Relaxed point defects in LaRuGeH (P4/nmm)

Each is one defect in a periodic cell, named by the atoms that it adds and removes. Nearby atoms may have rearranged, and its site needn't be the most stable one. Unless it was free, the lattice is the bulk crystal's, which may come from another functional.

One La vacancy (Ge12H12La11Ru12), relaxed in r2SCAN:
47
Lattice="-4.2659 8.5318 0 -4.2659 -4.2659 -7.622 -4.2659 -4.2659 7.622" pbc="T T T"
Ge -5.314 -1.084 -6.432
La -7.461 1.05 -5.119
H -7.466 -1.068 -3.818
H -9.599 1.062 -3.83
H -5.332 1.066 -3.827
H -5.604 -3.197 -3.684
H -3.204 -0.794 -3.679
H -7.461 2.927 -3.679
La -5.299 -5.297 -2.6
La -5.295 -1.111 -2.582
La -5.37 3.243 -2.582
La -9.604 -1.068 -2.488
Ge -7.465 -7.465 -1.251
Ge -7.462 -3.226 -1.171
Ge -3.199 -3.199 -1.189
Ge -7.478 1.055 -1.174
Ge -3.186 1.078 -1.174
Ru -7.46 -5.367 -0.01
Ru -9.598 -3.199 0.001
Ru -5.32 -3.218 -0.001
Ru -7.47 -1.083 -0.001
Ru -3.183 -1.072 -0.007
Ru -11.737 -1.032 -0.01
Ru -9.626 1.069 -0.014
Ru -5.332 1.066 -0.009
Ru -1.038 1.064 -0.014
Ru -7.481 3.205 -0.007
Ru -3.194 3.216 -0.001
Ru -5.344 5.351 -0.001
Ge -5.326 -1.071 1.168
Ge -9.617 -1.049 1.19
Ge -1.051 -1.047 1.208
Ge -9.613 3.18 1.208
Ge -5.339 3.204 1.168
La -7.47 -3.183 2.503
La -3.199 -3.199 2.51
La -7.446 1.057 2.485
La -3.218 1.076 2.485
H -5.331 -3.195 3.792
H -7.465 -1.065 3.804
H -3.203 -1.068 3.791
H -5.332 1.066 3.812
H -7.462 3.201 3.791
H -9.326 1.064 3.938
La -9.632 3.164 5.022
La -5.326 -1.065 5.134
Ge -7.469 1.093 6.451
